Relaxed structures: TaS4

In TaS4, one S atom in 32 (site 4 of 4) was replaced by Se or I. All runs used one cell of 40 atoms, in which the atoms and the lattice relaxed.

TaS4 (C2/c), relaxed in r2SCAN+D3(BJ)-ATM:
{"group": "C2/c", "cell": {"a": 13.329, "b": 10.496, "c": 7.039, "beta": 113.75}, "sites": [["S", "8f", 0.0085, 0.347, 0.0192], ["S", "8f", 0.0284, 0.1511, 0.0375], ["S", "8f", 0.2289, 0.1903, 0.757], ["S", "8f", 0.2476, 0.0602, 0.5528], ["Ta", "8f", 0.1327, 0.2488, 0.3825]]}

Se substituting for S (site 4 of 4) in TaS4 (C2/c), 1 in 32, relaxed in r2SCAN+D3(BJ):
40
Lattice="-3.7813 -5.2534 -6.4706 -3.753 5.1906 -6.4379 9.5907 5.2287 -6.2909" pbc="T T T"
S 0.851 3.591 -15.785
Se 3.766 5.65 -15.604
Ta -1.519 2.565 -15.285
S -3.766 1.929 -14.407
S 3.5 1.953 -14.436
S 2.921 7.234 -14.293
Ta 1.249 2.578 -13.556
S 2.672 0.584 -13.124
S -1.131 3.597 -13.063
S 5.581 8.867 -12.978
S -0.914 1.542 -12.937
S 5.861 3.615 -12.636
S 2.276 4.567 -12.457
Ta 3.697 2.574 -12.022
S 1.446 3.201 -11.143
Ta 6.47 2.584 -10.29
S 1.193 -0.65 -9.955
S -2.374 -1.628 -9.775
S 4.093 1.564 -9.79
S 4.299 3.62 -9.69
S -2.243 1.566 -9.516
S -2.04 3.622 -9.413
S 4.428 6.787 -9.425
S 0.856 5.811 -9.239
Ta -4.413 2.587 -8.901
S 0.609 1.966 -8.059
Ta -1.641 2.608 -7.184
S -0.232 0.604 -6.748
S -3.801 1.584 -6.549
S 2.973 3.615 -6.266
S -3.515 -3.668 -6.225
S 3.186 1.559 -6.137
S -0.594 4.587 -6.087
Ta 0.812 2.584 -5.647
S -0.874 -2.019 -4.883
S -1.433 3.226 -4.771
S 5.817 3.238 -4.792
Ta 3.572 2.595 -3.916
S -1.706 -0.638 -3.587
S 1.195 1.569 -3.417

Se substituting for S (site 4 of 4) in TaS4 (C2/c), 1 in 32, relaxed in r2SCAN+D3(BJ)-ATM:
40
Lattice="-3.7735 -5.2896 -6.4829 -3.7441 5.2234 -6.4486 9.6445 5.2634 -6.3448" pbc="T T T"
S 0.899 3.605 -15.839
Se 3.834 5.695 -15.681
Ta -1.475 2.578 -15.337
S -3.72 1.936 -14.457
S 3.548 1.962 -14.491
S 2.989 7.274 -14.364
Ta 1.298 2.592 -13.609
S 2.722 0.598 -13.173
S -1.084 3.611 -13.115
S 5.651 8.916 -13.051
S -0.864 1.556 -12.987
S 5.913 3.632 -12.697
S 2.327 4.585 -12.519
Ta 3.749 2.591 -12.078
S 1.499 3.224 -11.199
Ta 6.525 2.601 -10.35
S 1.227 -0.666 -9.99
S -2.34 -1.646 -9.809
S 4.147 1.581 -9.847
S 4.356 3.638 -9.745
S -2.229 1.58 -9.537
S 4.465 6.837 -9.468
S -2.024 3.636 -9.432
S 0.893 5.859 -9.282
Ta -4.399 2.599 -8.919
S 0.627 1.974 -8.081
Ta -1.622 2.622 -7.203
S -0.213 0.618 -6.763
S -3.782 1.598 -6.566
S 2.994 3.633 -6.293
S -3.515 -3.687 -6.23
S 3.209 1.577 -6.162
S -0.574 4.606 -6.114
Ta 0.833 2.603 -5.67
S -0.872 -2.031 -4.889
S -1.411 3.251 -4.792
S 5.842 3.263 -4.819
Ta 3.598 2.614 -3.941
S -1.704 -0.655 -3.589
S 1.218 1.587 -3.44

I substituting for S (site 4 of 4) in TaS4 (C2/c), 1 in 32, relaxed in r2SCAN+D3(BJ):
40
Lattice="-3.8397 -5.816 -6.9088 -3.6811 4.9758 -6.3449 9.3572 5.2073 -6.0134" pbc="T T T"
S 0.713 2.89 -15.953
Ta -1.61 1.775 -15.442
S -3.851 1.014 -14.65
S 3.376 1.374 -14.435
Ta 1.066 1.983 -13.688
S -1.365 2.906 -13.267
S 2.543 0.085 -13.053
S -1.041 0.872 -13.033
S 2.053 4.076 -12.752
S 5.401 8.543 -12.743
S 5.438 6.478 -12.607
Ta 3.489 2.168 -12.05
S 1.187 2.827 -11.337
S -2.584 -2.47 -10.152
S 0.912 -1.294 -10.206
Ta 6.164 2.358 -10.169
S 3.929 3.411 -9.84
I -5.503 -0.304 -9.708
S 3.813 1.347 -9.711
S -2.229 1.161 -9.488
S -2.066 3.218 -9.459
S 4.438 6.636 -9.087
S 0.942 5.508 -9.017
Ta -4.455 2.239 -8.918
S 0.624 1.674 -8.03
S 6.3 2.516 -7.765
Ta -1.693 2.222 -7.217
S -0.195 0.277 -6.743
S -3.69 -2.011 -6.626
S -3.511 -4.049 -6.361
S 2.908 3.414 -6.188
S -0.699 4.192 -6.062
S 3.21 1.371 -6.046
Ta 0.803 2.27 -5.599
S -0.909 -2.381 -5.047
S -1.501 2.76 -4.803
S 5.702 3.22 -4.602
S -1.71 -0.835 -3.948
Ta 3.472 2.437 -3.822
S 1.177 1.281 -3.36

I substituting for S (site 4 of 4) in TaS4 (C2/c), 1 in 32, relaxed in rVV10:
40
Lattice="-3.9212 -5.7537 -6.8987 -3.7473 4.9678 -6.3804 9.4926 5.2104 -6.0189" pbc="T T T"
S 0.684 2.972 -15.988
I 3.868 4.909 -15.733
Ta -1.659 1.833 -15.451
S -3.936 1.059 -14.653
S 3.39 1.417 -14.481
Ta 1.045 2.023 -13.709
S -1.412 2.958 -13.243
S 2.552 0.1 -13.073
S -1.072 0.885 -13.027
S 2.065 4.14 -12.765
S 5.478 8.576 -12.741
S 5.51 6.472 -12.623
Ta 3.523 2.205 -12.054
S 1.191 2.865 -11.318
S 0.879 -1.197 -10.153
Ta 6.228 2.401 -10.165
S -2.655 -2.386 -10.128
S 3.969 3.467 -9.814
S 3.855 1.363 -9.692
S -2.298 1.153 -9.555
S -2.122 3.247 -9.516
S 4.484 6.617 -9.151
S 0.949 5.485 -9.078
Ta -4.537 2.267 -8.938
S 0.618 1.704 -8.097
S 6.39 2.557 -7.726
Ta -1.735 2.224 -7.258
S -0.194 0.263 -6.795
S -3.775 -1.957 -6.645
S -3.583 -4.032 -6.381
S 2.935 3.464 -6.22
S 3.258 1.383 -6.094
S -0.722 4.213 -6.078
Ta 0.823 2.279 -5.619
S -0.953 -2.338 -5.071
S -1.519 2.73 -4.808
S 5.764 3.258 -4.616
S -1.757 -0.771 -3.932
Ta 3.503 2.45 -3.836
S 1.196 1.264 -3.357

I substituting for S (site 4 of 4) in TaS4 (C2/c), 1 in 32, relaxed in r2SCAN+D3(BJ)-ATM:
40
Lattice="-3.829 -5.872 -6.9379 -3.6701 5.0038 -6.3554 9.3975 5.2396 -6.0606" pbc="T T T"
S 0.756 2.883 -16.019
Ta -1.563 1.761 -15.508
S -3.804 0.989 -14.719
S 3.42 1.372 -14.494
Ta 1.106 1.979 -13.753
S -1.328 2.895 -13.332
S 2.588 0.083 -13.111
S -0.997 0.862 -13.097
S 2.09 4.076 -12.818
S 5.455 8.579 -12.814
S 5.497 6.514 -12.674
Ta 3.533 2.171 -12.111
S 1.228 2.826 -11.402
S 0.942 -1.337 -10.262
S -2.554 -2.519 -10.2
Ta 6.209 2.363 -10.231
S 3.972 3.417 -9.9
S 3.855 1.353 -9.771
I -5.481 -0.312 -9.747
S -2.211 1.168 -9.51
S -2.049 3.226 -9.479
S 0.982 5.547 -9.06
S 4.475 6.684 -9.124
Ta -4.441 2.24 -8.942
S 0.642 1.675 -8.05
S 6.345 2.511 -7.824
Ta -1.674 2.229 -7.236
S -0.177 0.284 -6.757
S -3.689 -2.038 -6.643
S -3.506 -4.076 -6.376
S 2.926 3.425 -6.215
S 3.23 1.383 -6.073
S -0.68 4.204 -6.087
Ta 0.822 2.281 -5.62
S -0.904 -2.402 -5.06
S -1.483 2.778 -4.822
S 5.722 3.237 -4.63
S -1.707 -0.86 -3.959
Ta 3.491 2.447 -3.85
S 1.198 1.287 -3.383
